Relaxed structures: Nb7Ir6

One point defect at a time was put into Nb7Ir6: Nb vacancy (8-fold site); Ir vacancy; N interstitial. The perfect cell has 52 atoms. Its lattice was held, and the atoms relaxed.

A neutral Nb vacancy (8-fold site) in Nb7Ir6 (R-3m), 52-atom cell, relaxed in r2SCAN:
{"group": "R3m", "cell": {"a": 10.55, "c": 26.654}, "sites": [["Ir", "9b", 0.081, 0.1621, 0.2555], ["Ir", "9b", 0.0848, 0.1695, 0.079], ["Ir", "9b", 0.1635, 0.0817, 0.7452], ["Ir", "9b", 0.17, 0.085, 0.9213], ["Ir", "18c", 0.0028, 0.2497, 0.5856], ["Ir", "18c", 0.0855, 0.4158, 0.0788], ["Nb", "3a", 0, 0, 0.1658], ["Nb", "3a", 0, 0, 0.3702], ["Nb", "3a", 0, 0, 0.5477], ["Nb", "3a", 0, 0, 0.6485], ["Nb", "3a", 0, 0, 0.834], ["Nb", "3a", 0, 0, 0], ["Nb", "9b", 0.0002, 0.5001, 0.4513], ["Nb", "9b", 0.0013, 0.5006, 0.5487], ["Nb", "9b", 0.0102, 0.5051, 0.8337], ["Nb", "9b", 0.1669, 0.3338, 0.6816], ["Nb", "9b", 0.1674, 0.3348, 0.3326], ["Nb", "9b", 0.1691, 0.3382, 0.9852], ["Nb", "9b", 0.1708, 0.3417, 0.4978]]}

A neutral Nb vacancy (8-fold site) in Nb7Ir6 (R-3m), 52-atom cell, relaxed in PBEsol:
{"group": "R3m", "cell": {"a": 10.478, "c": 26.558}, "sites": [["Ir", "9b", 0.0812, 0.1624, 0.7554], ["Ir", "9b", 0.0847, 0.1694, 0.5791], ["Ir", "9b", 0.1636, 0.0818, 0.2453], ["Ir", "9b", 0.1697, 0.0848, 0.4212], ["Ir", "18c", 0.0026, 0.2496, 0.0857], ["Ir", "18c", 0.0851, 0.4156, 0.5787], ["Nb", "3a", 0, 0, 0.0458], ["Nb", "3a", 0, 0, 0.1485], ["Nb", "3a", 0, 0, 0.3339], ["Nb", "3a", 0, 0, 0.5001], ["Nb", "3a", 0, 0, 0.6661], ["Nb", "3a", 0, 0, 0.8691], ["Nb", "9b", 0.0001, 0.5001, 0.8483], ["Nb", "9b", 0.0003, 0.5001, 0.9516], ["Nb", "9b", 0.001, 0.5005, 0.0486], ["Nb", "9b", 0.009, 0.5045, 0.3336], ["Nb", "9b", 0.1675, 0.335, 0.8327], ["Nb", "9b", 0.1689, 0.3378, 0.4853], ["Nb", "9b", 0.1704, 0.3407, 0.9983]]}

A neutral Ir vacancy in Nb7Ir6 (R-3m), 52-atom cell, relaxed in r2SCAN:
51
Lattice="-10.5499 0 0 5.2749 -9.1365 0 5.2749 -3.0455 8.8845" pbc="T T T"
Nb -0.141 -9.055 0.153
Nb -5.322 -6.064 0.341
Nb 0.013 -6.037 0.376
Nb -7.953 -1.561 0.376
Nb -2.682 -1.497 0.418
Ir -3.79 -8.428 2.044
Ir -2.509 -6.208 2.044
Ir 1.36 -8.366 2.134
Ir 4 -8.334 2.122
Ir 2.65 -6.119 2.09
Ir -3.97 -3.866 2.122
Ir -6.563 -3.804 2.09
Ir -1.288 -3.79 2.109
Ir 1.303 -3.798 2.13
Ir -5.262 -1.563 2.134
Ir 0 -1.558 2.109
Nb -5.283 -6.087 3.137
Nb 0.036 -6.076 3.126
Nb -7.907 -1.562 3.126
Nb -2.6 -1.544 3.162
Nb 0.033 -9.155 4.376
Nb 5.271 -9.151 4.427
Nb -2.682 -7.588 4.387
Nb -2.627 -4.557 4.427
Nb 2.62 -4.558 4.45
Nb 2.653 -7.589 4.466
Nb -5.289 -3.071 4.466
Nb 0.012 -3.052 4.502
Nb 2.657 -10.67 5.747
Nb 7.911 -10.631 5.725
Nb -0.026 -6.104 5.725
Nb 5.28 -6.094 5.733
Ir 0.005 -10.635 6.75
Ir 5.263 -10.627 6.829
Ir -1.293 -8.39 6.751
Ir 1.3 -8.392 6.75
Ir 3.983 -8.369 6.775
Ir 6.582 -8.391 6.751
Ir -2.629 -6.073 6.751
Ir 2.61 -6.05 6.788
Ir -3.948 -3.833 6.775
Ir -1.353 -3.813 6.829
Ir 3.907 -3.803 6.788
Ir 1.306 -3.799 6.925
Nb 7.866 -10.7 8.462
Nb 2.56 -10.614 8.5
Nb 5.274 -6.091 8.482
Nb 0.012 -6.031 8.462
Nb -2.63 -7.618 8.87
Nb 2.636 -7.597 8.883
Nb 5.259 -3.052 8.883

A neutral Ir vacancy in Nb7Ir6 (R-3m), 52-atom cell, relaxed in PBEsol:
51
Lattice="-10.4784 0 0 5.2392 -9.0745 0 5.2392 -3.0248 8.8526" pbc="T T T"
Nb -0.158 -8.983 0.158
Nb -5.284 -6.024 0.346
Nb 0.016 -5.994 0.374
Nb -7.9 -1.554 0.374
Nb -2.661 -1.489 0.415
Ir -3.769 -8.368 2.041
Ir -2.496 -6.163 2.041
Ir 1.348 -8.312 2.127
Ir 3.97 -8.283 2.113
Ir 2.633 -6.078 2.085
Ir -6.518 -3.778 2.085
Ir -3.94 -3.834 2.113
Ir -1.277 -3.768 2.103
Ir 1.298 -3.774 2.127
Ir -5.225 -1.548 2.127
Ir 0.005 -1.547 2.103
Nb -5.237 -6.051 3.128
Nb 0.032 -6.044 3.12
Nb -7.848 -1.543 3.12
Nb -2.582 -1.534 3.152
Nb 0.021 -9.086 4.365
Nb 5.24 -9.088 4.414
Nb -2.651 -7.544 4.371
Nb 2.634 -7.54 4.444
Nb -2.608 -4.531 4.414
Nb 2.602 -4.527 4.436
Nb -5.251 -3.048 4.444
Nb 0.011 -3.031 4.482
Nb 2.636 -10.596 5.719
Nb 7.854 -10.563 5.7
Nb -0.023 -6.057 5.7
Nb 5.244 -6.052 5.707
Ir 0.004 -10.564 6.724
Ir -1.286 -8.332 6.725
Ir 1.292 -8.334 6.724
Ir 3.954 -8.311 6.749
Ir 6.537 -8.333 6.726
Ir -2.613 -6.032 6.726
Ir -3.923 -3.806 6.749
Ir 5.227 -10.556 6.8
Ir 2.592 -6.01 6.759
Ir -1.343 -3.786 6.8
Ir 3.881 -3.777 6.759
Ir 1.294 -3.772 6.911
Nb 7.815 -10.625 8.435
Nb 0.011 -5.993 8.435
Nb 2.539 -10.54 8.455
Nb 5.24 -6.05 8.452
Nb -2.612 -7.566 8.839
Nb 2.619 -7.549 8.852
Nb 5.228 -3.03 8.852

A neutral N interstitial in Nb7Ir6 (R-3m), 52-atom cell, relaxed in r2SCAN:
{"group": "C2", "cell": {"a": 18.273, "b": 10.55, "c": 10.772, "beta": 124.43}, "sites": [["Ir", "4c", 0.0313, 0.6226, 0.2368], ["Ir", "4c", 0.0323, 0.1232, 0.2357], ["Ir", "4c", 0.04, 0.369, 0.2355], ["Ir", "4c", 0.0422, 0.8687, 0.2353], ["Ir", "4c", 0.0851, 0.2591, 0.7602], ["Ir", "4c", 0.0902, 0.7644, 0.7757], ["Ir", "4c", 0.1628, 0.5103, 0.2355], ["Ir", "4c", 0.1644, 0.0106, 0.2364], ["Ir", "4c", 0.2076, 0.6197, 0.7599], ["Ir", "4c", 0.2103, 0.119, 0.7647], ["Ir", "4c", 0.2178, 0.3744, 0.7658], ["Ir", "4c", 0.2193, 0.8732, 0.7634], ["N", "2b", 0, 0.8507, 0.5], ["Nb", "2a", 0, 0.4995, 0], ["Nb", "2a", 0, 0.9998, 0], ["Nb", "4c", 0.0484, 0.5006, 0.6453], ["Nb", "4c", 0.0503, 0.0085, 0.652], ["Nb", "4c", 0.0849, 0.2491, 0.5023], ["Nb", "4c", 0.0902, 0.7456, 0.5011], ["Nb", "4c", 0.0973, 0.7476, 0.0412], ["Nb", "4c", 0.0985, 0.2491, 0.0437], ["Nb", "4c", 0.1517, 0.4967, 0.9553], ["Nb", "4c", 0.1526, 0.9993, 0.9589], ["Nb", "4c", 0.167, 0.4936, 0.4974], ["Nb", "4c", 0.1701, 0.0015, 0.4978], ["Nb", "4c", 0.2003, 0.2511, 0.354], ["Nb", "4c", 0.2025, 0.7511, 0.3529], ["Nb", "4c", 0.2488, 0.2487, 0.9995]]}

A neutral N interstitial in Nb7Ir6 (R-3m), 52-atom cell, relaxed in PBEsol:
{"group": "C2", "cell": {"a": 18.149, "b": 10.478, "c": 10.722, "beta": 124.35}, "sites": [["Ir", "4c", 0.0323, 0.6234, 0.2363], ["Ir", "4c", 0.0332, 0.1242, 0.2363], ["Ir", "4c", 0.0392, 0.37, 0.2359], ["Ir", "4c", 0.0411, 0.8697, 0.2351], ["Ir", "4c", 0.0855, 0.258, 0.7611], ["Ir", "4c", 0.089, 0.7621, 0.772], ["Ir", "4c", 0.1629, 0.5083, 0.2361], ["Ir", "4c", 0.1642, 0.0089, 0.2369], ["Ir", "4c", 0.2091, 0.6203, 0.761], ["Ir", "4c", 0.2109, 0.12, 0.764], ["Ir", "4c", 0.2169, 0.3749, 0.7649], ["Ir", "4c", 0.2185, 0.8738, 0.7638], ["N", "2b", 0, 0.851, 0.5], ["Nb", "2a", 0, 0.4992, 0], ["Nb", "2a", 0, 0.9999, 0], ["Nb", "4c", 0.0483, 0.5008, 0.6447], ["Nb", "4c", 0.0501, 0.0083, 0.6511], ["Nb", "4c", 0.0847, 0.2496, 0.5019], ["Nb", "4c", 0.0901, 0.7444, 0.5009], ["Nb", "4c", 0.0972, 0.7479, 0.0412], ["Nb", "4c", 0.0988, 0.2494, 0.0441], ["Nb", "4c", 0.1518, 0.4971, 0.9555], ["Nb", "4c", 0.1524, 0.9991, 0.9586], ["Nb", "4c", 0.1672, 0.4942, 0.4979], ["Nb", "4c", 0.1695, 0.0014, 0.4981], ["Nb", "4c", 0.2006, 0.2512, 0.3546], ["Nb", "4c", 0.2024, 0.7511, 0.3534], ["Nb", "4c", 0.2494, 0.2487, 0.9998]]}
